Relaxed structures: Fr2Te3

Films of Fr2Te3 with (110) faces were cut to different thicknesses. Each has the bulk's composition, and bare surfaces. The in-plane lattice was held at the bulk's, and all atoms relaxed.

Fr2Te3 (Cmc21), relaxed in PBEsol:
{"group": "Cmc2_1", "cell": {"a": 8.355, "b": 12.5, "c": 8.437}, "sites": [["Fr", "4a", 0, 0.0811, 0.9983], ["Fr", "4a", 0, 0.4158, 0.7822], ["Te", "4a", 0, 0.2773, 0.3472], ["Te", "8b", 0.2416, 0.1742, 0.641]]}

Fr2Te3 (Cmc21), relaxed in r2SCAN:
{"group": "Cmc2_1", "cell": {"a": 8.784, "b": 12.618, "c": 8.881}, "sites": [["Fr", "4a", 0, 0.0802, 0.9974], ["Fr", "4a", 0, 0.4078, 0.7806], ["Te", "4a", 0, 0.2841, 0.3351], ["Te", "8b", 0.2459, 0.3321, 0.1484]]}

Fr2Te3 (Cmc21), relaxed in r2SCAN+D4:
{"group": "Cmc2_1", "cell": {"a": 8.684, "b": 12.551, "c": 8.761}, "sites": [["Fr", "4a", 0, 0.0796, 0.9979], ["Fr", "4a", 0, 0.4089, 0.7803], ["Te", "4a", 0, 0.2829, 0.3376], ["Te", "8b", 0.2478, 0.3316, 0.147]]}

The (110) surface of Fr2Te3 (Cmc21), 6.9 Å film, relaxed in HSE06:
10
Lattice="7.697 0 0 0 8.9153 0 0 0 19.0104" pbc="T T F"
Fr 0.793 0.195 6.618
Te 4.599 1.21 6.567
Te 3.038 2.906 8.07
Te 0.561 5.786 8.778
Fr 4.342 6.93 8.921
Fr 6.3 2.472 10.089
Te 2.384 1.328 10.232
Te 7.604 7.364 10.94
Fr 2.152 4.652 12.392
Te 6.043 5.668 12.443

The (110) surface of Fr2Te3 (Cmc21), 6.9 Å film, relaxed in PBEsol:
10
Lattice="7.5179 0 0 0 8.4377 0 0 0 19.0104" pbc="T T F"
Fr 0.738 0.18 6.648
Te 4.483 1.25 6.622
Te 2.865 2.855 8.227
Te 0.657 5.294 8.728
Fr 4.306 6.535 8.863
Fr 6.088 2.316 10.147
Te 2.219 1.076 10.282
Te 0.011 7.074 10.784
Fr 2.139 4.399 12.363
Te 5.912 5.469 12.388

The (110) surface of Fr2Te3 (Cmc21), 6.9 Å film, relaxed in r2SCAN:
10
Lattice="7.692 0 0 0 8.8717 0 0 0 19.0104" pbc="T T F"
Fr 0.777 0.196 6.636
Te 4.624 1.278 6.585
Te 3.013 2.912 8.14
Te 0.571 5.685 8.74
Fr 4.346 6.871 8.86
Fr 6.289 2.435 10.151
Te 2.373 1.249 10.27
Te 7.622 7.348 10.871
Fr 2.167 4.632 12.374
Te 6.011 5.714 12.426

The (110) surface of Fr2Te3 (Cmc21), 6.9 Å film, relaxed in r2SCAN+D4:
10
Lattice="7.6313 0 0 0 8.7646 0 0 0 19.0104" pbc="T T F"
Fr 0.772 0.183 6.607
Te 4.599 1.283 6.584
Te 2.975 2.898 8.149
Te 0.572 5.595 8.743
Fr 4.318 6.78 8.852
Fr 6.233 2.398 10.158
Te 2.348 1.212 10.267
Te 7.576 7.28 10.861
Fr 2.148 4.565 12.403
Te 5.953 5.665 12.426

The (110) surface of Fr2Te3 (Cmc21), 13.9 Å film, relaxed in HSE06:
20
Lattice="7.697 0 0 0 8.9153 0 0 0 25.9565" pbc="T T F"
Te 4.728 1.169 6.346
Fr 0.896 0.16 6.471
Te 3.201 2.842 7.89
Fr 4.479 6.881 8.695
Te 0.675 5.841 8.762
Te 2.478 1.254 10.02
Fr 6.425 2.528 10.01
Te 7.687 7.499 10.866
Fr 2.055 4.482 12.329
Te 5.979 5.855 12.303
Fr 3.835 0.024 13.628
Te 7.608 1.397 13.653
Te 5.901 3.041 15.09
Te 3.412 5.712 15.936
Fr 7.162 6.985 15.947
Te 5.216 1.383 17.194
Fr 1.411 2.424 17.262
Te 2.689 7.3 18.067
Fr 4.994 4.618 19.486
Te 1.162 5.627 19.611

The (110) surface of Fr2Te3 (Cmc21), 13.9 Å film, relaxed in PBEsol:
20
Lattice="7.5179 0 0 0 8.4377 0 0 0 25.9565" pbc="T T F"
Te 4.452 1.247 6.515
Fr 0.715 0.138 6.591
Te 2.836 2.815 8.142
Fr 4.339 6.527 8.816
Te 0.645 5.439 8.869
Fr 6.11 2.395 10.049
Te 2.191 1.059 10.21
Te 7.474 7.182 10.992
Fr 2 4.221 12.341
Te 5.801 5.425 12.468
Te 7.47 1.206 13.489
Fr 3.753 0.002 13.615
Te 5.797 2.963 14.964
Te 3.562 5.278 15.747
Fr 7.162 6.614 15.907
Te 5.108 1.22 17.087
Fr 1.414 2.308 17.141
Te 2.917 7.034 17.815
Fr 5.039 4.357 19.365
Te 1.301 5.466 19.441

The (110) surface of Fr2Te3 (Cmc21), 13.9 Å film, relaxed in r2SCAN:
20
Lattice="7.692 0 0 0 8.8717 0 0 0 25.9565" pbc="T T F"
Te 4.726 1.243 6.358
Fr 0.871 0.159 6.467
Te 3.145 2.862 7.939
Te 0.676 5.778 8.748
Fr 4.469 6.842 8.675
Fr 6.411 2.504 10.016
Te 2.461 1.209 10.058
Te 7.679 7.462 10.863
Fr 2.074 4.455 12.328
Te 5.951 5.808 12.314
Fr 3.812 0.019 13.628
Te 7.627 1.372 13.642
Te 5.9 3.026 15.094
Te 3.425 5.645 15.898
Fr 7.168 6.94 15.941
Te 5.21 1.342 17.209
Fr 1.417 2.406 17.281
Te 2.741 7.298 18.018
Fr 5.016 4.595 19.489
Te 1.16 5.679 19.598

The (110) surface of Fr2Te3 (Cmc21), 13.9 Å film, relaxed in r2SCAN+D4:
20
Lattice="7.6313 0 0 0 8.7646 0 0 0 25.9565" pbc="T T F"
Te 4.693 1.267 6.387
Fr 0.863 0.15 6.479
Te 3.094 2.86 7.98
Fr 4.452 6.756 8.686
Te 0.686 5.692 8.775
Fr 6.351 2.465 10.031
Te 2.434 1.175 10.081
Te 7.63 7.384 10.889
Fr 2.076 4.391 12.339
Te 5.903 5.719 12.33
Fr 3.764 0.009 13.618
Te 7.568 1.336 13.627
Te 5.841 3.002 15.068
Te 3.406 5.558 15.875
Fr 7.12 6.847 15.926
Te 5.154 1.309 17.182
Fr 1.388 2.374 17.27
Te 2.746 7.242 17.976
Fr 4.977 4.532 19.478
Te 1.147 5.65 19.569

The (110) surface of Fr2Te3 (Cmc21), 20.8 Å film, relaxed in HSE06:
30
Lattice="7.697 0 0 0 8.9153 0 0 0 32.9027" pbc="T T F"
Te 4.846 1.161 6.197
Fr 1.02 0.149 6.332
Te 3.322 2.837 7.742
Fr 4.609 6.875 8.546
Te 0.811 5.83 8.626
Fr 6.554 2.519 9.847
Te 2.607 1.255 9.878
Te 0.114 7.484 10.73
Te 6.1 5.825 12.148
Fr 2.193 4.475 12.221
Fr 3.947 0.003 13.473
Te 0.049 1.371 13.471
Te 6.044 2.994 14.923
Fr 7.298 6.966 15.756
Te 3.521 5.792 15.892
Te 5.314 1.335 17.01
Fr 1.537 2.508 17.147
Te 2.791 7.452 17.979
Fr 4.888 4.461 19.43
Te 1.089 5.829 19.432
Fr 6.642 0.018 20.682
Te 2.735 1.367 20.755
Te 1.025 3.026 22.172
Te 6.228 5.713 23.024
Fr 2.281 6.976 23.055
Te 0.327 1.372 24.276
Fr 4.227 2.417 24.357
Te 5.513 7.295 25.161
Fr 0.118 4.607 26.571
Te 3.99 5.619 26.706

The (110) surface of Fr2Te3 (Cmc21), 20.8 Å film, relaxed in PBEsol:
30
Lattice="7.5179 0 0 0 8.4377 0 0 0 32.9027" pbc="T T F"
Te 4.448 1.235 6.508
Fr 0.719 0.13 6.589
Te 2.84 2.809 8.135
Fr 4.351 6.528 8.821
Te 0.665 5.434 8.879
Fr 6.113 2.398 10.029
Te 2.193 1.07 10.216
Te 7.488 7.183 11
Fr 2.034 4.23 12.394
Te 5.809 5.408 12.46
Te 7.469 1.214 13.445
Fr 3.75 8.421 13.587
Te 5.767 2.937 14.914
Te 3.549 5.405 15.866
Fr 7.195 6.598 15.852
Te 5.08 1.186 17.037
Fr 1.435 2.379 17.051
Te 2.862 7.155 17.989
Fr 4.88 4.202 19.316
Te 1.161 5.433 19.458
Te 2.821 1.189 20.442
Fr 6.596 0.011 20.508
Te 1.141 2.964 21.903
Te 6.437 5.289 22.687
Fr 2.516 6.616 22.873
Te 0.446 1.215 24.024
Fr 4.278 2.309 24.082
Te 5.79 7.028 24.767
Fr 0.393 4.349 26.314
Te 4.182 5.454 26.395

The (110) surface of Fr2Te3 (Cmc21), 20.8 Å film, relaxed in r2SCAN:
30
Lattice="7.692 0 0 0 8.8717 0 0 0 32.9027" pbc="T T F"
Te 4.845 1.241 6.217
Fr 0.998 0.148 6.341
Te 3.267 2.861 7.799
Fr 4.611 6.839 8.538
Te 0.822 5.775 8.633
Te 2.591 1.217 9.927
Fr 6.539 2.5 9.856
Te 0.113 7.454 10.745
Fr 2.213 4.451 12.244
Te 6.071 5.781 12.168
Te 0.058 1.351 13.461
Fr 3.922 8.864 13.478
Te 6.023 2.986 14.916
Fr 7.301 6.921 15.759
Te 3.527 5.747 15.877
Te 5.302 1.311 17.026
Fr 1.528 2.485 17.144
Te 2.806 7.422 17.987
Fr 4.907 4.429 19.425
Te 1.08 5.786 19.442
Fr 6.617 0.015 20.658
Te 2.759 1.345 20.735
Te 1.025 3.018 22.158
Te 6.239 5.653 22.976
Fr 2.291 6.936 23.047
Te 0.316 1.339 24.27
Fr 4.218 2.404 24.365
Te 5.563 7.297 25.103
Fr 0.139 4.584 26.562
Te 3.984 5.677 26.685

The (110) surface of Fr2Te3 (Cmc21), 20.8 Å film, relaxed in r2SCAN+D4:
30
Lattice="7.6313 0 0 0 8.7646 0 0 0 32.9027" pbc="T T F"
Te 4.814 1.266 6.268
Fr 0.991 0.136 6.379
Te 3.219 2.862 7.864
Fr 4.601 6.758 8.579
Te 0.841 5.691 8.692
Fr 6.484 2.468 9.892
Te 2.57 1.188 9.976
Te 0.132 7.38 10.801
Te 6.029 5.694 12.213
Fr 2.222 4.387 12.291
Te 0.053 1.321 13.469
Fr 3.877 8.744 13.491
Te 5.956 2.969 14.91
Fr 7.26 6.835 15.775
Te 3.516 5.665 15.885
Te 5.244 1.282 17.018
Fr 1.5 2.453 17.128
Te 2.803 7.352 17.992
Fr 4.883 4.361 19.411
Te 1.076 5.703 19.434
Fr 6.538 0.004 20.612
Te 2.73 1.312 20.69
Te 0.997 2.998 22.101
Te 6.19 5.57 22.927
Fr 2.276 6.85 23.011
Te 0.288 1.308 24.211
Fr 4.159 2.375 24.324
Te 5.541 7.244 25.039
Fr 0.138 4.518 26.524
Te 3.946 5.648 26.634
